Relaxed surfaces of TiV2 (I4/mmm)

Miller indices refer to the conventional cell with roughly a = 3.1 Å, c = 9.4 Å. A slab's termination, or an adsorbate's site, needn't be the most stable one. Unless it was free, the lattice is the bulk crystal's, which may come from another functional.

A (103) slab with OH added as an adsorbate (1 H, 1 O, 8 Ti and 16 V atoms, net moment 0.2 μB), relaxed in r2SCAN with the first 12 atoms held:
26
Lattice="6.2376 0 0 1.7138 6.6643 0 0 0 21.3996" pbc="T T F"
Ti 1.619 4.512 6.134
V 3.131 2.251 6.227
V 6.267 2.26 6.215
Ti 4.815 4.501 6.162
V 1.571 0.059 6.329
V 4.697 0.053 6.321
V 3.01 0.024 8.329
V 6.14 0.024 8.314
V 3.148 4.517 8.305
Ti 1.55 2.298 8.368
Ti 4.661 2.289 8.365
V 6.266 4.522 8.35
Ti 1.345 0.1 10.531
Ti 4.492 0.1 10.545
V 3.026 2.37 10.556
V 6.115 2.377 10.57
V 1.47 4.529 10.59
V 4.588 4.543 10.577
V 1.34 2.282 12.461
V 2.888 0.124 12.644
V 4.456 2.345 12.57
V 5.999 0.206 12.732
Ti 2.97 4.553 12.822
Ti 6.1 4.568 12.793
O 1.422 5.217 14.035
H 1.404 5.31 14.993

A (103) slab with OH added as an adsorbate (1 H, 1 O, 8 Ti and 16 V atoms, net moment 0.2 μB), relaxed in r2SCAN with the first 12 atoms held:
26
Lattice="6.2376 0 0 1.7138 6.6643 0 0 0 21.3996" pbc="T T F"
Ti 1.619 4.512 6.134
V 3.131 2.251 6.227
V 6.267 2.26 6.215
Ti 4.815 4.501 6.162
V 1.571 0.059 6.329
V 4.697 0.053 6.321
V 3.01 0.024 8.329
V 6.14 0.024 8.314
V 3.148 4.517 8.305
Ti 1.55 2.298 8.368
Ti 4.661 2.289 8.365
V 6.266 4.522 8.35
Ti 1.362 0.099 10.526
Ti 4.482 0.109 10.523
V 2.992 2.381 10.596
V 6.153 2.37 10.6
V 1.466 4.545 10.579
V 4.597 4.544 10.569
V 4.434 2.368 12.546
V 6.001 0.212 12.596
V 2.882 0.141 12.691
V 1.354 2.288 12.658
Ti 2.961 4.556 12.794
Ti 6.065 4.561 12.782
O 1.387 3.911 14.004
H 1.404 3.755 14.955

A (103) slab (8 Ti and 16 V atoms, net moment 1.2 μB), relaxed in r2SCAN with the first 12 atoms held:
24
Lattice="6.2376 0 0 1.7138 6.6643 0 0 0 21.3996" pbc="T T F"
Ti 1.619 4.512 6.134
V 3.131 2.251 6.227
V 6.267 2.26 6.215
Ti 4.815 4.501 6.162
V 1.571 0.059 6.329
V 4.697 0.053 6.321
V 3.01 0.024 8.329
V 6.14 0.024 8.314
V 3.148 4.517 8.305
Ti 1.55 2.298 8.368
Ti 4.661 2.289 8.365
V 6.266 4.522 8.35
Ti 1.358 0.098 10.532
Ti 4.485 0.106 10.533
V 4.596 4.538 10.544
V 3.008 2.372 10.583
V 6.138 2.371 10.567
V 1.475 4.542 10.591
V 1.333 2.34 12.569
V 4.451 2.341 12.576
V 2.877 0.137 12.685
V 6.014 0.146 12.672
Ti 6.045 4.559 12.735
Ti 3.004 4.55 12.761
